Relaxed structures: Pbam Ca2SnO4(010) on P42/mnm TiO2(110)

2 cells of Ca2SnO4(010) on 2 of TiO2(110), with [100] along [001]; the film is strained by +2.9% and −0.7% in the plane and −0.9% along its normal. The learned potential PET-MAD placed the film on the substrate, for up to three pairs of terminations. DFT then relaxed up to 6 Å on each side of the interface, with the rest of the substrate held and the rest of the film rigid, and the same atoms of each slab alone.

The interface (16 Ca, 80 O, 8 Sn and 24 Ti atoms), relaxed in r2SCAN+rVV10:
128
Lattice="5.9148 0 0 0 6.4877 0 0 0 51.2" pbc="T T F"
O 0.01 6.484 6.504
O 2.968 6.484 6.504
Ti 1.497 0.003 7.566
Ti 4.454 0.003 7.566
O 1.484 2.026 7.632
O 4.441 2.026 7.632
O 1.485 4.46 7.638
O 4.442 4.46 7.638
Ti 0.004 3.245 7.96
Ti 2.961 3.245 7.96
O 0 0.003 9.043
O 2.958 0.003 9.043
O 0 3.242 9.757
O 2.957 3.242 9.757
Ti 0.012 6.487 10.894
Ti 2.969 6.487 10.894
O 1.478 1.298 11.004
O 4.436 1.298 11.004
O 1.478 5.187 11.003
O 4.435 5.187 11.003
Ti 1.478 3.243 11.115
Ti 4.436 3.243 11.115
O 0 3.244 12.291
O 2.957 3.244 12.291
O 0 0 12.995
O 2.957 0 12.995
Ti 1.479 0 14.265
Ti 4.436 0 14.265
O 1.479 1.974 14.265
O 4.436 1.974 14.265
Ti 0 3.244 14.265
Ti 2.957 3.244 14.265
O 1.479 4.514 14.265
O 4.436 4.514 14.265
O 0 0 15.535
O 2.957 0 15.535
O 0 3.244 16.239
O 2.957 3.244 16.239
Ti 0 0 17.509
Ti 2.957 0 17.509
O 1.479 1.27 17.509
O 4.436 1.27 17.509
Ti 1.479 3.244 17.509
Ti 4.436 3.244 17.509
O 1.479 5.218 17.509
O 4.436 5.218 17.509
O 0 3.244 18.778
O 2.957 3.244 18.778
O 0 0 19.482
O 2.957 0 19.482
Ti 4.438 -0.001 20.676
Ti 1.605 0 20.811
O 1.481 1.971 20.77
O 4.449 1.968 20.755
Ti 0.046 3.245 20.771
Ti 3.008 3.243 20.765
O 1.481 4.517 20.768
O 4.449 4.519 20.753
O 2.971 0 22.005
O 0.001 6.486 22.058
O 2.982 3.248 22.705
O 5.91 3.245 22.743
Ti 5.89 6.487 23.817
Ti 1.552 3.246 23.949
Ti 4.488 3.245 24.178
O 1.424 1.227 24.324
O 4.477 1.22 24.313
O 1.428 5.26 24.33
O 4.473 5.268 24.321
Ti 2.969 0.005 24.666
O 2.952 3.234 25.162
O 0.064 3.245 25.301
O 2.787 0.009 26.449
Ca 1.026 1.738 26.869
Ca 1.02 4.769 26.867
O 2.498 3.258 27.564
O 5.604 0.012 27.872
O 5.521 3.257 28.013
Ca 3.841 1.662 28.182
Ca 3.838 4.854 28.185
O 1.727 1.531 29.428
O 1.726 4.983 29.43
Sn 0.478 3.257 29.82
Sn 0.371 0.013 29.868
O 4.989 1.633 30.312
O 4.989 4.88 30.313
Ca 2.902 1.621 31.619
Ca 2.902 4.891 31.62
O 1.197 3.256 31.701
O 1.152 0.014 31.766
O 4.139 0.014 32.77
O 4.139 3.258 32.77
Ca 5.865 1.638 32.889
Ca 5.865 4.882 32.889
O 2.026 1.624 34.163
O 2.026 4.867 34.163
Sn 3.352 0.004 34.641
Sn 3.352 3.248 34.641
O 4.678 1.629 35.118
O 4.678 4.873 35.118
Ca 0.837 1.612 36.391
Ca 0.837 4.856 36.391
O 2.567 3.238 36.511
O 2.567 6.482 36.511
O 5.524 3.238 37.568
O 5.524 6.482 37.568
Ca 3.794 1.614 37.688
Ca 3.794 4.857 37.688
O 1.721 1.627 38.96
O 1.721 4.871 38.96
Sn 0.396 0.003 39.438
Sn 0.396 3.247 39.438
O 4.981 1.622 39.88
O 4.981 4.866 39.88
Ca 2.917 1.624 41.11
Ca 2.917 4.867 41.11
O 1.183 0.002 41.31
O 1.183 3.246 41.31
O 4.154 0.002 42.28
O 4.154 3.246 42.28
Ca 5.875 1.623 42.556
Ca 5.875 4.867 42.556
O 1.99 1.625 43.726
O 1.99 4.868 43.726
Sn 3.296 0.004 44.094
Sn 3.296 3.247 44.094
O 4.423 1.625 44.711
O 4.423 4.869 44.711

The strained slab of Pbam Ca2SnO4(010) alone (16 Ca, 32 O and 8 Sn atoms), relaxed in r2SCAN+rVV10:
56
Lattice="5.9148 0 0 0 6.4877 0 0 0 30.72" pbc="T T F"
O 2.792 0.016 6.513
Ca 1.298 1.638 6.537
O 2.792 3.26 6.513
Ca 1.298 4.882 6.536
O 5.737 0.016 7.425
O 5.737 3.26 7.425
Ca 3.989 1.638 7.584
Ca 3.989 4.882 7.584
O 1.852 1.638 8.914
O 1.853 4.882 8.913
Sn 0.525 0.015 9.351
Sn 0.525 3.26 9.351
O 5.115 1.638 9.805
O 5.114 4.881 9.805
Ca 3.027 1.637 11.097
Ca 3.027 4.881 11.098
O 1.297 0.016 11.225
O 1.297 3.26 11.225
O 4.259 0.017 12.259
O 4.259 3.261 12.259
Ca 0.071 1.641 12.378
Ca 0.071 4.885 12.378
O 2.147 1.627 13.652
O 2.147 4.87 13.652
Sn 3.473 0.007 14.129
Sn 3.473 3.251 14.129
O 4.799 1.632 14.607
O 4.799 4.876 14.607
Ca 0.958 1.615 15.88
Ca 0.958 4.859 15.88
O 2.688 3.241 16
O 2.688 6.485 16
O 5.645 3.241 17.057
O 5.645 6.485 17.057
Ca 3.915 1.617 17.176
Ca 3.915 4.861 17.176
O 1.842 1.63 18.449
O 1.842 4.874 18.449
Sn 0.516 0.006 18.927
Sn 0.516 3.25 18.927
O 5.102 1.625 19.368
O 5.102 4.869 19.368
Ca 3.038 1.627 20.598
Ca 3.038 4.87 20.598
O 1.304 0.005 20.799
O 1.304 3.249 20.799
O 4.275 0.005 21.769
O 4.275 3.249 21.769
Ca 0.081 1.627 22.045
Ca 0.081 4.87 22.045
O 2.111 1.628 23.214
O 2.111 4.871 23.214
Sn 3.417 0.007 23.582
Sn 3.417 3.25 23.582
O 4.544 1.628 24.199
O 4.544 4.872 24.199

The interface (16 Ca, 80 O, 8 Sn and 24 Ti atoms), relaxed in r2SCAN+rVV10:
128
Lattice="5.9148 0 0 0 6.4877 0 0 0 51.2" pbc="T T F"
O 0.01 6.484 6.539
O 2.968 6.484 6.539
Ti 1.497 0.003 7.601
Ti 4.454 0.003 7.601
O 1.484 2.026 7.667
O 4.441 2.026 7.667
O 1.485 4.46 7.673
O 4.442 4.46 7.673
Ti 0.004 3.245 7.995
Ti 2.961 3.245 7.995
O 0 0.003 9.078
O 2.958 0.003 9.078
O 0 3.242 9.792
O 2.957 3.242 9.792
Ti 0.012 6.487 10.93
Ti 2.969 6.487 10.93
O 1.478 1.298 11.039
O 4.436 1.298 11.039
O 1.478 5.187 11.038
O 4.435 5.187 11.038
Ti 1.478 3.243 11.15
Ti 4.436 3.243 11.15
O 0 3.244 12.326
O 2.957 3.244 12.326
O 0 0 13.03
O 2.957 0 13.03
Ti 1.479 0 14.3
Ti 4.436 0 14.3
O 1.479 1.974 14.3
O 4.436 1.974 14.3
Ti 0 3.244 14.3
Ti 2.957 3.244 14.3
O 1.479 4.514 14.3
O 4.436 4.514 14.3
O 0 0 15.57
O 2.957 0 15.57
O 0 3.244 16.274
O 2.957 3.244 16.274
Ti 0 0 17.544
Ti 2.957 0 17.544
O 1.479 1.27 17.544
O 4.436 1.27 17.544
Ti 1.479 3.244 17.544
Ti 4.436 3.244 17.544
O 1.479 5.218 17.544
O 4.436 5.218 17.544
O 0 3.244 18.814
O 2.957 3.244 18.814
O 0 0 19.518
O 2.957 0 19.518
Ti 1.476 6.42 20.706
Ti 4.44 6.418 20.706
O 1.475 1.949 20.796
O 4.438 1.951 20.792
O 1.476 4.537 20.792
O 4.437 4.534 20.788
Ti 2.957 3.193 20.902
Ti 5.913 3.185 20.867
O 2.964 0.002 22.041
O 5.904 6.487 22.066
O 2.957 3.241 22.756
O 5.912 3.243 22.754
Ti 2.949 0.004 23.844
Ti 0.003 0.001 23.888
O 1.478 1.232 24.101
O 1.479 5.261 24.094
O 4.422 1.224 24.17
Ti 1.426 3.246 24.214
Ti 4.436 3.247 24.186
O 4.422 5.27 24.165
O 2.96 3.253 25.326
O 5.887 3.252 25.264
O 1.407 1.583 27.061
O 1.41 4.954 27.054
Sn 2.586 3.268 27.522
Sn 2.589 0.025 27.686
O 3.882 1.647 27.963
O 3.882 4.89 27.961
Ca 0.012 1.649 29.149
Ca 0.012 4.888 29.148
O 1.749 3.27 29.37
O 1.741 0.024 29.489
O 4.705 0.024 30.387
O 4.714 3.269 30.386
Ca 2.972 1.661 30.583
Ca 2.971 4.876 30.584
O 0.908 1.655 31.823
O 0.908 4.886 31.823
Sn 5.497 0.024 32.262
Sn 5.497 3.268 32.262
O 4.17 1.644 32.74
O 4.17 4.888 32.74
Ca 2.094 1.659 34.014
Ca 2.094 4.903 34.014
O 0.368 0.034 34.133
O 0.368 3.278 34.133
O 3.325 0.035 35.191
O 3.325 3.279 35.191
Ca 5.051 1.659 35.31
Ca 5.051 4.903 35.31
O 1.212 1.645 36.584
O 1.212 4.889 36.584
Sn 2.538 0.025 37.061
Sn 2.538 3.269 37.061
O 3.865 1.65 37.539
O 3.865 4.894 37.539
Ca 0.023 1.633 38.812
Ca 0.023 4.877 38.812
O 1.753 0.015 38.931
O 1.753 3.259 38.931
O 4.71 0.016 39.989
O 4.71 3.26 39.989
Ca 2.98 1.635 40.108
Ca 2.98 4.879 40.108
O 0.897 1.635 41.386
O 0.897 4.879 41.386
Sn 5.487 0.014 41.856
Sn 5.487 3.258 41.856
O 4.16 1.636 42.285
O 4.16 4.88 42.285
Ca 2.032 1.635 43.619
Ca 2.032 4.879 43.619
O 0.285 0.013 43.773
O 0.285 3.257 43.773
O 3.228 0.014 44.691
Ca 4.721 1.636 44.683
O 3.228 3.258 44.691
Ca 4.721 4.879 44.683

The strained slab of Pbam Ca2SnO4(010) alone (16 Ca, 32 O and 8 Sn atoms), relaxed in r2SCAN+rVV10:
56
Lattice="5.9148 0 0 0 6.4877 0 0 0 30.72" pbc="T T F"
O 1.474 1.648 6.517
O 1.474 4.892 6.518
Sn 2.598 0.026 7.119
Sn 2.598 3.27 7.119
O 3.897 1.648 7.509
O 3.897 4.892 7.508
Ca 0.021 1.648 8.674
Ca 0.02 4.892 8.673
O 1.743 0.026 8.934
O 1.743 3.27 8.934
O 4.715 0.026 9.905
O 4.715 3.27 9.905
Ca 2.98 1.648 10.098
Ca 2.98 4.892 10.098
O 0.915 1.65 11.333
O 0.915 4.893 11.334
Sn 5.503 0.025 11.78
Sn 5.503 3.269 11.78
O 4.176 1.645 12.259
O 4.176 4.889 12.259
Ca 2.101 1.661 13.532
Ca 2.101 4.905 13.532
O 0.374 0.036 13.651
O 0.374 3.279 13.651
O 3.332 0.037 14.709
O 3.332 3.28 14.709
Ca 5.058 1.661 14.828
Ca 5.058 4.904 14.828
O 1.218 1.646 16.102
O 1.218 4.89 16.102
Sn 2.545 0.027 16.58
Sn 2.545 3.27 16.58
O 3.871 1.651 17.057
O 3.871 4.895 17.057
Ca 0.03 1.634 18.33
Ca 0.03 4.878 18.33
O 1.76 0.017 18.45
O 1.76 3.261 18.45
O 4.717 0.017 19.507
O 4.717 3.261 19.507
Ca 2.987 1.636 19.627
Ca 2.987 4.88 19.627
O 0.904 1.637 20.905
O 0.904 4.881 20.905
Sn 5.494 0.015 21.374
Sn 5.494 3.259 21.374
O 4.166 1.637 21.804
O 4.166 4.881 21.804
Ca 2.038 1.637 23.137
Ca 2.038 4.881 23.137
O 0.291 0.015 23.291
O 0.291 3.259 23.291
O 3.235 0.015 24.21
Ca 4.728 1.637 24.201
O 3.235 3.259 24.21
Ca 4.728 4.881 24.201

The interface (16 Ca, 80 O, 8 Sn and 24 Ti atoms), relaxed in r2SCAN+rVV10:
128
Lattice="5.9148 0 0 0 6.4877 0 0 0 51.84" pbc="T T F"
O 0.01 6.484 6.698
O 2.968 6.484 6.698
Ti 1.497 0.003 7.76
Ti 4.454 0.003 7.76
O 1.484 2.026 7.826
O 4.441 2.026 7.826
O 1.485 4.46 7.832
O 4.442 4.46 7.832
Ti 0.004 3.245 8.154
Ti 2.961 3.245 8.154
O 0 0.003 9.237
O 2.958 0.003 9.237
O 0 3.242 9.951
O 2.957 3.242 9.951
Ti 0.012 6.487 11.089
Ti 2.969 6.487 11.089
O 1.478 1.298 11.198
O 4.436 1.298 11.198
O 1.478 5.187 11.197
O 4.435 5.187 11.197
Ti 1.478 3.243 11.309
Ti 4.436 3.243 11.309
O 0 3.244 12.485
O 2.957 3.244 12.485
O 0 0 13.189
O 2.957 0 13.189
Ti 1.479 0 14.459
Ti 4.436 0 14.459
O 1.479 1.974 14.459
O 4.436 1.974 14.459
Ti 0 3.244 14.459
Ti 2.957 3.244 14.459
O 1.479 4.514 14.459
O 4.436 4.514 14.459
O 0 0 15.729
O 2.957 0 15.729
O 0 3.244 16.433
O 2.957 3.244 16.433
Ti 0 0 17.703
Ti 2.957 0 17.703
O 1.479 1.27 17.703
O 4.436 1.27 17.703
Ti 1.479 3.244 17.703
Ti 4.436 3.244 17.703
O 1.479 5.218 17.703
O 4.436 5.218 17.703
O 0 3.244 18.973
O 2.957 3.244 18.973
O 0 0 19.677
O 2.957 0 19.677
Ti 1.476 0.005 20.853
O 1.471 1.975 20.948
O 4.438 1.974 20.966
Ti 2.983 3.219 20.962
Ti 0.031 3.268 20.981
O 1.47 4.525 20.952
O 4.438 4.518 20.971
Ti 4.308 6.482 21.012
O 0.004 0.016 22.227
O 2.947 0.007 22.201
O 2.935 3.237 22.913
O 0.013 3.254 22.954
Ti 0.045 0.012 23.982
Ti 4.367 3.264 24.135
Ti 1.439 3.263 24.42
O 1.438 1.237 24.544
O 4.499 1.251 24.497
O 1.443 5.289 24.479
O 4.519 5.28 24.48
Ti 2.962 0.007 24.851
O 2.975 3.319 25.372
O 5.857 3.271 25.538
O 3.236 6.469 26.604
Ca 5.055 1.592 26.902
Ca 4.865 4.766 27.055
O 3.832 3.07 27.678
O 0.952 1.537 28.288
O 0.941 4.814 28.285
Sn 2.29 3.162 28.887
Sn 2.114 6.421 28.93
O 3.44 4.956 29.413
O 3.355 1.406 29.58
Ca 5.465 1.556 30.625
Ca 5.479 4.795 30.635
O 1.323 3.192 30.671
O 1.204 6.406 30.747
O 4.249 3.181 31.791
O 4.245 6.411 31.826
Ca 2.518 1.541 31.907
Ca 2.517 4.809 31.924
O 0.451 1.558 33.189
O 0.451 4.801 33.189
Sn 5.04 3.177 33.667
Sn 5.04 6.421 33.667
O 3.713 1.553 34.146
O 3.713 4.797 34.146
Ca 1.637 1.569 35.419
Ca 1.637 4.812 35.419
O 5.826 3.187 35.538
O 5.826 6.431 35.538
O 2.868 3.188 36.596
O 2.868 6.432 36.596
Ca 4.594 1.569 36.715
Ca 4.594 4.812 36.715
O 0.755 1.554 37.989
O 0.755 4.798 37.989
Sn 2.082 3.178 38.467
Sn 2.082 6.422 38.467
O 3.408 1.559 38.944
O 3.408 4.803 38.944
Ca 5.481 1.542 40.217
Ca 5.481 4.786 40.217
O 1.29 3.172 40.319
O 1.29 6.415 40.319
Ca 2.537 1.55 41.449
O 4.237 3.17 41.4
Ca 2.537 4.794 41.449
O 4.237 6.413 41.4
O 0.405 1.547 42.678
O 0.405 4.791 42.678
Sn 5.02 3.17 43.283
Sn 5.02 6.414 43.283
O 3.656 1.548 43.712
O 3.656 4.792 43.712
Ca 1.554 1.547 44.722
Ca 1.554 4.79 44.722
O 0.186 3.168 44.989
O 0.186 6.412 44.989

The strained slab of Pbam Ca2SnO4(010) alone (16 Ca, 32 O and 8 Sn atoms), relaxed in r2SCAN+rVV10:
56
Lattice="5.9148 0 0 0 6.4877 0 0 0 32" pbc="T T F"
O 4.002 3.2 7.065
O 4.002 6.444 7.065
Ca 5.367 1.578 7.341
Ca 5.367 4.822 7.341
O 1.561 1.578 8.335
O 1.561 4.822 8.335
Sn 2.917 3.2 8.766
Sn 2.917 6.444 8.766
O 4.22 1.578 9.376
O 4.22 4.822 9.376
Ca 0.435 1.578 10.625
Ca 0.435 4.822 10.625
O 2.134 3.2 10.652
O 2.134 6.444 10.652
O 5.103 3.2 11.744
O 5.103 6.444 11.744
Ca 3.382 1.578 11.823
Ca 3.382 4.822 11.823
O 1.299 1.58 13.128
O 1.299 4.824 13.128
Sn 5.888 3.2 13.606
Sn 5.888 6.443 13.606
O 4.561 1.576 14.085
O 4.561 4.82 14.085
Ca 2.486 1.591 15.358
Ca 2.486 4.835 15.358
O 0.76 3.21 15.477
O 0.76 6.454 15.477
O 3.717 3.211 16.535
O 3.717 6.455 16.535
Ca 5.443 1.591 16.654
Ca 5.443 4.835 16.654
O 1.604 1.577 17.928
O 1.604 4.82 17.928
Sn 2.93 3.201 18.405
Sn 2.93 6.444 18.405
O 4.256 1.582 18.883
O 4.256 4.826 18.883
Ca 0.415 1.565 20.156
Ca 0.415 4.809 20.156
O 2.139 3.194 20.258
O 2.139 6.438 20.258
O 5.085 3.192 21.338
O 5.085 6.436 21.338
Ca 3.385 1.573 21.388
Ca 3.385 4.816 21.388
O 1.254 1.569 22.616
O 1.254 4.813 22.616
Sn 5.868 3.192 23.222
Sn 5.868 6.436 23.222
O 4.505 1.571 23.651
O 4.505 4.814 23.651
Ca 2.403 1.569 24.661
Ca 2.403 4.813 24.661
O 1.034 3.191 24.928
O 1.034 6.435 24.928
